Relaxed surfaces of ZrCdHg (Pnma)

Miller indices refer to the conventional cell with roughly a = 6.3 Å, b = 3.2 Å, c = 12.7 Å. A slab's termination, or an adsorbate's site, needn't be the most stable one. Unless it was free, the lattice is the bulk crystal's, which may come from another functional.

A (001) slab (4 Cd, 4 Hg and 4 Zr atoms), relaxed in r2SCAN:
12
Lattice="3.1793 0 0 0 6.3213 0 0 0 25.6828" pbc="T T F"
Cd 0.795 0.811 7.586
Hg 0.795 3.956 7.698
Zr 2.384 2.377 9.701
Zr 2.384 5.549 9.672
Hg 0.795 0.789 11.752
Cd 0.795 3.984 11.854
Cd 2.384 2.338 13.829
Hg 2.384 5.532 13.931
Zr 0.795 0.773 16.011
Zr 0.795 3.944 15.982
Hg 2.384 2.365 17.984
Cd 2.384 5.511 18.097

A (001) slab with H added as an adsorbate (8 Cd, 1 H, 8 Hg and 8 Zr atoms), relaxed in r2SCAN with the first 16 atoms held:
25
Lattice="-6.3586 0 0 -3.1793 -6.3213 0 0 0 25.6828" pbc="T T F"
Cd -8.743 -5.511 6.336
Cd -5.564 -5.511 6.336
Hg -5.564 -2.365 6.448
Hg -2.384 -2.365 6.448
Zr -3.974 -0.773 8.422
Zr -0.795 -0.773 8.422
Zr -7.153 -3.944 8.451
Zr -3.974 -3.944 8.451
Hg -8.743 -5.532 10.502
Hg -5.564 -5.532 10.502
Cd -5.564 -2.338 10.604
Cd -2.384 -2.338 10.604
Cd -7.153 -3.984 12.579
Cd -3.974 -3.984 12.579
Hg -3.974 -0.789 12.681
Hg -0.795 -0.789 12.681
Zr -5.564 -5.541 14.74
Zr -5.564 -2.387 14.694
Zr -2.384 -2.376 14.736
Zr -8.743 -5.573 14.909
Hg -7.085 -3.863 16.729
Hg -4.042 -3.863 16.729
Cd -3.881 -0.846 16.839
Cd -0.888 -0.846 16.839
H -8.743 -5.869 16.979

A (001) slab with H added as an adsorbate (8 Cd, 1 H, 8 Hg and 8 Zr atoms), relaxed in r2SCAN with the first 16 atoms held:
25
Lattice="-6.3586 0 0 -3.1793 -6.3213 0 0 0 25.6828" pbc="T T F"
Cd -8.743 -5.511 6.336
Cd -5.564 -5.511 6.336
Hg -5.564 -2.365 6.448
Hg -2.384 -2.365 6.448
Zr -3.974 -0.773 8.422
Zr -0.795 -0.773 8.422
Zr -7.153 -3.944 8.451
Zr -3.974 -3.944 8.451
Hg -8.743 -5.532 10.502
Hg -5.564 -5.532 10.502
Cd -5.564 -2.338 10.604
Cd -2.384 -2.338 10.604
Cd -7.153 -3.984 12.579
Cd -3.974 -3.984 12.579
Hg -3.974 -0.789 12.681
Hg -0.795 -0.789 12.681
Zr -5.564 -5.54 14.719
Zr -5.564 -2.383 14.718
Zr -8.743 -5.551 14.757
Zr -2.385 -2.354 14.895
Hg -7.085 -4.054 16.733
Hg -4.043 -4.055 16.733
Cd -4.068 -0.767 16.84
Cd -0.701 -0.767 16.84
H -2.387 -2.07 16.972

A (001) slab with H added as an adsorbate (8 Cd, 1 H, 8 Hg and 8 Zr atoms), relaxed in r2SCAN with the first 16 atoms held:
25
Lattice="-6.3586 0 0 -3.1793 -6.3213 0 0 0 25.6828" pbc="T T F"
Cd -8.743 -5.511 6.336
Cd -5.564 -5.511 6.336
Hg -5.564 -2.365 6.448
Hg -2.384 -2.365 6.448
Zr -3.974 -0.773 8.422
Zr -0.795 -0.773 8.422
Zr -7.153 -3.944 8.451
Zr -3.974 -3.944 8.451
Hg -8.743 -5.532 10.502
Hg -5.564 -5.532 10.502
Cd -5.564 -2.338 10.604
Cd -2.384 -2.338 10.604
Cd -7.153 -3.984 12.579
Cd -3.974 -3.984 12.579
Hg -3.974 -0.789 12.681
Hg -0.795 -0.789 12.681
Zr -5.564 -5.529 14.69
Zr -2.384 -2.393 14.659
Zr -8.743 -5.582 14.837
Zr -5.564 -2.343 14.808
Hg -7.153 -3.955 16.729
Hg -3.974 -3.955 16.729
Cd -3.932 -0.807 16.979
Cd -0.837 -0.807 16.979
H -2.384 -0.815 18.152

A (001) slab with H added as an adsorbate (8 Cd, 1 H, 8 Hg and 8 Zr atoms), relaxed in r2SCAN with the first 16 atoms held:
25
Lattice="-6.3586 0 0 -3.1793 -6.3213 0 0 0 25.6828" pbc="T T F"
Cd -8.743 -5.511 6.336
Cd -5.564 -5.511 6.336
Hg -5.564 -2.365 6.448
Hg -2.384 -2.365 6.448
Zr -3.974 -0.773 8.422
Zr -0.795 -0.773 8.422
Zr -7.153 -3.944 8.451
Zr -3.974 -3.944 8.451
Hg -8.743 -5.532 10.502
Hg -5.564 -5.532 10.502
Cd -5.564 -2.338 10.604
Cd -2.384 -2.338 10.604
Cd -7.153 -3.984 12.579
Cd -3.974 -3.984 12.579
Hg -3.974 -0.789 12.681
Hg -0.795 -0.789 12.681
Zr -5.585 -2.397 14.718
Zr -2.363 -2.397 14.719
Zr -8.719 -5.527 14.762
Zr -5.588 -5.527 14.762
Hg -3.974 -3.944 16.728
Cd -3.974 -0.8 16.829
Cd -0.795 -0.832 16.83
Hg -7.153 -3.97 16.973
H -7.152 -3.858 18.672

A (001) slab with OH added as an adsorbate (8 Cd, 1 H, 8 Hg, 1 O and 8 Zr atoms), relaxed in r2SCAN with the first 16 atoms held:
26
Lattice="-6.3586 0 0 -3.1793 -6.3213 0 0 0 25.6828" pbc="T T F"
Cd -8.743 -5.511 6.336
Cd -5.564 -5.511 6.336
Hg -5.564 -2.365 6.448
Hg -2.384 -2.365 6.448
Zr -3.974 -0.773 8.422
Zr -0.795 -0.773 8.422
Zr -7.153 -3.944 8.451
Zr -3.974 -3.944 8.451
Hg -8.743 -5.532 10.502
Hg -5.564 -5.532 10.502
Cd -5.564 -2.338 10.604
Cd -2.384 -2.338 10.604
Cd -7.153 -3.984 12.579
Cd -3.974 -3.984 12.579
Hg -3.974 -0.789 12.681
Hg -0.795 -0.789 12.681
Zr -5.564 -5.548 14.682
Zr -2.384 -2.373 14.671
Zr -8.743 -5.56 14.826
Zr -5.564 -2.365 14.803
Hg -7.149 -3.963 16.718
Hg -3.979 -3.963 16.718
Cd -4.006 -0.801 16.989
Cd -0.763 -0.801 16.989
O -2.384 -0.774 18.491
H -2.384 -1.557 19.05

A (001) slab with OH added as an adsorbate (8 Cd, 1 H, 8 Hg, 1 O and 8 Zr atoms), relaxed in r2SCAN with the first 16 atoms held:
26
Lattice="-6.3586 0 0 -3.1793 -6.3213 0 0 0 25.6828" pbc="T T F"
Cd -8.743 -5.511 6.336
Cd -5.564 -5.511 6.336
Hg -5.564 -2.365 6.448
Hg -2.384 -2.365 6.448
Zr -3.974 -0.773 8.422
Zr -0.795 -0.773 8.422
Zr -7.153 -3.944 8.451
Zr -3.974 -3.944 8.451
Hg -8.743 -5.532 10.502
Hg -5.564 -5.532 10.502
Cd -5.564 -2.338 10.604
Cd -2.384 -2.338 10.604
Cd -7.153 -3.984 12.579
Cd -3.974 -3.984 12.579
Hg -3.974 -0.789 12.681
Hg -0.795 -0.789 12.681
Zr -5.564 -2.379 14.697
Zr -2.385 -2.377 14.674
Zr -8.739 -5.549 14.802
Zr -5.568 -5.546 14.806
Hg -3.971 -3.905 16.714
Hg -7.161 -4.021 16.837
Cd -3.966 -0.857 16.822
Cd -0.794 -0.77 16.97
O -7.326 -2.362 18.487
H -6.566 -2.412 19.077
